Relaxed structures from a DFT study of CoCp(CO)2 adsorbed on a free monolayer of MoS2

They can include metastable forms and reference structures, such as a clean host or a free molecule. Learned potentials proposed many of the starting structures, and made any amorphous part.

A slab (C7CoH5Mo16O2S32), relaxed in r2SCAN+rVV10 with the first atom held:
63
Lattice="12.6927 0 0 -6.3464 10.9922 0 0 0 24" pbc="T T F"
S 1.587 0.916 5
S 4.759 0.917 5.002
S 7.932 0.915 5.002
S 11.105 0.915 5.001
S -0.002 3.663 4.999
S 3.174 3.664 5
S 6.347 3.665 5.003
S 9.518 3.664 5.002
S -1.587 6.414 5.001
S 1.585 6.414 4.997
S 4.761 6.412 5.002
S 7.934 6.413 5.004
S -3.173 9.16 5.002
S 0 9.162 5.002
S 3.172 9.162 5.001
S 6.346 9.16 5.002
Mo 0 1.831 6.555
Mo 3.172 1.833 6.557
Mo 6.346 1.832 6.558
Mo 9.519 1.832 6.557
Mo -1.587 4.581 6.555
Mo 1.586 4.582 6.551
Mo 4.759 4.58 6.557
Mo 7.933 4.581 6.559
Mo -3.172 7.33 6.559
Mo 0 7.329 6.557
Mo 3.172 7.329 6.553
Mo 6.348 7.329 6.558
Mo -4.76 10.077 6.556
Mo -1.588 10.077 6.557
Mo 1.586 10.077 6.56
Mo 4.759 10.076 6.556
S 1.586 0.916 8.112
S 4.759 0.916 8.114
S 7.932 0.918 8.113
S 11.105 0.915 8.112
S 0 3.665 8.108
S 3.17 3.667 8.113
S 6.346 3.664 8.114
S 9.52 3.664 8.112
S -1.584 6.41 8.113
S 1.585 6.414 8.105
S 4.76 6.413 8.11
S 7.934 6.413 8.115
S -3.174 9.162 8.113
S -0.002 9.161 8.113
S 3.174 9.158 8.113
S 6.346 9.162 8.113
H 0.983 4.887 10.7
H 3.291 6.276 10.676
O -1.768 8.077 11.129
O 1.778 10.207 11.115
C -0.665 7.851 11.368
C 1.459 9.13 11.361
C 1.376 5.498 11.498
C 2.579 6.222 11.485
Co 0.973 7.535 11.77
C 2.682 6.921 12.739
C 0.729 5.746 12.76
H 3.487 7.582 13.019
H -0.227 5.345 13.058
C 1.558 6.593 13.542
H 1.352 6.953 14.536

A slab (C7CoH5Mo16O2S32), relaxed in r2SCAN+rVV10 with the first atom held:
63
Lattice="12.6927 0 0 -6.3464 10.9922 0 0 0 24" pbc="T T F"
S 1.587 0.916 5
S 4.761 0.916 5
S 7.932 0.915 4.997
S 11.107 0.914 4.999
S -0.001 3.662 4.998
S 3.172 3.661 4.998
S 6.347 3.661 4.997
S 9.521 3.662 4.997
S -1.586 6.409 4.995
S 1.585 6.41 4.996
S 4.758 6.41 4.994
S 7.934 6.409 4.991
S -3.173 9.162 4.997
S 0 9.16 4.997
S 3.174 9.16 4.997
S 6.347 9.161 4.996
Mo -3.173 7.326 6.547
Mo 6.348 7.326 6.546
Mo 0 1.831 6.554
Mo 3.174 1.831 6.555
Mo 6.348 1.831 6.555
Mo 9.519 1.83 6.552
Mo -1.587 4.579 6.555
Mo 1.586 4.579 6.553
Mo 4.76 4.578 6.55
Mo 7.934 4.579 6.551
Mo -0.001 7.327 6.551
Mo 3.171 7.327 6.551
Mo -4.76 10.075 6.553
Mo -1.585 10.076 6.554
Mo 1.587 10.075 6.552
Mo 4.76 10.075 6.554
S 1.586 0.915 8.11
S 4.762 0.915 8.111
S 7.934 0.913 8.109
S 11.105 0.915 8.11
S 0 3.663 8.11
S 3.174 3.664 8.108
S 6.346 3.667 8.108
S 9.519 3.662 8.108
S -1.589 6.414 8.107
S 1.585 6.411 8.108
S 4.76 6.411 8.103
S 7.935 6.409 8.098
S -3.173 9.157 8.106
S 0.001 9.159 8.108
S 3.172 9.158 8.108
S 6.347 9.155 8.109
H 6.241 6.598 10.62
H -4.129 7.955 10.731
O 7.731 2.614 11.116
O -1.432 4.759 11.125
C 8.041 3.695 11.356
C -2.536 4.983 11.362
C 6.93 6.629 11.451
C 8.141 7.338 11.51
Co 8.516 5.294 11.76
C 6.787 5.909 12.687
C -3.945 7.065 12.786
H 5.967 5.251 12.932
H -2.993 7.451 13.118
C 7.89 6.215 13.528
H 8.064 5.836 14.522

A slab (C7CoH5Mo16O2S32), relaxed in r2SCAN+rVV10 with the first atom held:
63
Lattice="12.6927 0 0 -6.3464 10.9922 0 0 0 24" pbc="T T F"
S 1.587 0.916 5
S 4.762 0.915 4.996
S 7.936 0.914 5.002
S 11.108 0.915 5.004
S 0.004 3.663 5.004
S 3.177 3.664 5.003
S 6.347 3.663 4.999
S 9.523 3.661 5.002
S -1.582 6.408 4.997
S 1.59 6.408 5
S 4.761 6.408 5.001
S 7.933 6.41 4.997
S -3.172 9.16 4.995
S 0.005 9.159 4.998
S 3.176 9.159 5.002
S 6.346 9.159 5.001
Mo -3.169 7.328 6.549
Mo 0.002 1.831 6.559
Mo 3.176 1.829 6.554
Mo 6.348 1.83 6.554
Mo 9.521 1.83 6.559
Mo -1.583 4.579 6.557
Mo 1.591 4.579 6.56
Mo 4.764 4.578 6.56
Mo 7.934 4.577 6.553
Mo 0.003 7.326 6.553
Mo 3.174 7.326 6.556
Mo 6.346 7.326 6.554
Mo -4.757 10.075 6.554
Mo -1.584 10.074 6.55
Mo 1.589 10.075 6.557
Mo 4.761 10.075 6.559
S 1.591 0.914 8.111
S 4.761 0.91 8.107
S 7.932 0.915 8.114
S 11.108 0.914 8.114
S 0.003 3.663 8.115
S 3.179 3.658 8.115
S 6.351 3.661 8.112
S 9.521 3.664 8.113
S -1.585 6.413 8.109
S 1.587 6.413 8.112
S 4.761 6.411 8.114
S 7.939 6.412 8.101
S -3.169 9.158 8.107
S 0 9.158 8.109
S 3.174 9.157 8.114
S 6.35 9.158 8.111
H 6.577 7.238 10.607
H 8.182 5.08 10.735
O 2.799 5.361 11.144
O 5.359 2.057 11.207
C 5.428 3.183 11.434
C 3.904 5.156 11.394
C 6.693 6.571 11.447
C 7.531 5.446 11.515
Co 5.543 4.855 11.802
C 5.978 6.656 12.692
C 7.341 4.834 12.804
H 5.237 7.403 12.935
H 7.832 3.935 13.145
C 6.412 5.607 13.546
H 6.069 5.411 14.548

A slab (C7CoH5Mo16O2S32), relaxed in r2SCAN+rVV10 with the first atom held:
63
Lattice="12.6927 0 0 -6.3464 10.9922 0 0 0 24" pbc="T T F"
S 1.587 0.916 5
S 4.757 0.915 5.004
S 7.929 0.917 5.002
S 11.103 0.917 5
S -0.003 3.664 5
S 3.172 3.662 5
S 6.344 3.662 5.003
S 9.516 3.664 5.002
S -1.589 6.411 5
S 1.584 6.412 4.999
S 4.757 6.41 4.999
S 7.931 6.409 5.001
S -3.175 9.16 5
S -0.003 9.161 5
S 3.17 9.159 4.998
S 6.345 9.16 4.999
Mo -0.001 1.832 6.553
Mo 3.171 1.832 6.559
Mo 6.343 1.831 6.559
Mo 9.516 1.832 6.557
Mo -1.589 4.58 6.556
Mo 1.585 4.58 6.554
Mo 4.757 4.579 6.556
Mo 7.93 4.579 6.558
Mo -3.176 7.328 6.554
Mo -0.002 7.328 6.555
Mo 3.171 7.328 6.555
Mo 6.344 7.326 6.553
Mo -4.76 10.077 6.556
Mo -1.589 10.074 6.559
Mo 1.584 10.076 6.554
Mo 4.756 10.076 6.553
S 1.584 0.917 8.113
S 4.758 0.913 8.116
S 7.93 0.914 8.113
S 11.105 0.915 8.11
S -0.001 3.663 8.111
S 3.169 3.667 8.11
S 6.342 3.663 8.114
S 9.517 3.664 8.113
S -1.589 6.413 8.112
S 1.585 6.412 8.11
S 4.757 6.412 8.111
S 7.93 6.413 8.112
S -3.178 9.158 8.112
S 0.001 9.159 8.11
S 3.171 9.16 8.11
S 6.343 9.158 8.105
H 6.236 10.84 10.557
H 7.321 8.396 10.869
O 3.483 2.248 11.148
O -1.404 9.348 11.167
C 3.07 1.202 11.395
C -2.401 9.869 11.407
C -5.942 10.47 11.43
C 7.315 9.194 11.596
Co -3.882 10.642 11.799
C 0.675 0.227 12.625
H 0.393 1.255 12.792
C -4.773 9.143 12.903
H -4.242 8.297 13.311
C -4.988 10.382 13.552
H -4.66 10.654 14.542
